Relaxed surfaces of Zr2PS2 (R-3m)

Miller indices refer to the conventional cell with roughly a = 3.7 Å, c = 28.1 Å. A slab's termination, or an adsorbate's site, needn't be the most stable one. Unless it was free, the lattice is the bulk crystal's, which may come from another functional.

A (0001) slab (2 P, 4 S and 4 Zr atoms), relaxed in r2SCAN+rVV10:
10
Lattice="3.6795 0 0 -1.8397 3.1865 0 0 0 29.957" pbc="T T F"
S 0 0 7.5
Zr 1.84 1.062 8.94
P 0 2.124 10.507
Zr 0 0 12.074
S 1.84 1.062 13.515
S 0 2.124 16.442
Zr 0 0 17.883
P 1.84 1.062 19.45
Zr 0 2.124 21.017
S 0 0 22.457
